Relaxed crystal structures

MgIrSn (P4/nmm), relaxed in r2SCAN:
{"group": "P4/nmm", "origin": 2, "cell": {"a": 4.3, "c": 6.338}, "sites": [["Ir", "2a", 0.75, 0.25, 0], ["Sn", "2c", 0.25, 0.25, 0.2636], ["Mg", "2c", 0.25, 0.25, 0.7286]]}

MgNiN (P-6m2), relaxed in PBEsol:
{"group": "P-6m2", "cell": {"a": 3.665, "c": 3.493}, "sites": [["N", "1a", 0, 0, 0], ["Ni", "1b", 0, 0, 0.5], ["Mg", "1c", "1/3", "2/3", 0]]}

MgCoN (P-6m2), relaxed in r2SCAN:
{"group": "P-6m2", "cell": {"a": 3.676, "c": 3.546}, "sites": [["N", "1a", 0, 0, 0], ["Co", "1b", 0, 0, 0.5], ["Mg", "1c", "1/3", "2/3", 0]]}

MgHfZr (P4/nmm), relaxed in r2SCAN:
{"group": "P4/nmm", "origin": 2, "cell": {"a": 3.171, "c": 13.483}, "sites": [["Mg", "2c", 0.25, 0.25, 0.0808], ["Hf", "2c", 0.25, 0.25, 0.4184], ["Zr", "2c", 0.25, 0.25, 0.7472]]}

MgHfZr (Cmcm), relaxed in r2SCAN:
{"group": "Cmcm", "cell": {"a": 3.162, "b": 16.166, "c": 5.228}, "sites": [["Mg", "4c", 0, 0.1087, 0.25], ["Zr", "4c", 0, 0.4358, 0.25], ["Hf", "4c", 0, 0.774, 0.25]]}

MgHfZr (P-3m1), relaxed in r2SCAN:
{"group": "P-3m1", "cell": {"a": 3.205, "c": 15.49}, "sites": [["Mg", "2d", "1/3", "2/3", 0.0843], ["Hf", "2d", "1/3", "2/3", 0.4164], ["Zr", "2d", "1/3", "2/3", 0.744]]}

MgRuSb (P4/nmm), relaxed in r2SCAN:
{"group": "P4/nmm", "origin": 2, "cell": {"a": 4.357, "c": 6.18}, "sites": [["Ru", "2a", 0.75, 0.25, 0], ["Sb", "2c", 0.25, 0.25, 0.2487], ["Mg", "2c", 0.25, 0.25, 0.7219]]}

MgTcP (P4/nmm), relaxed in r2SCAN:
{"group": "P4/nmm", "origin": 2, "cell": {"a": 4.098, "c": 5.763}, "sites": [["Tc", "2a", 0.75, 0.25, 0], ["P", "2c", 0.25, 0.25, 0.2131], ["Mg", "2c", 0.25, 0.25, 0.6622]]}
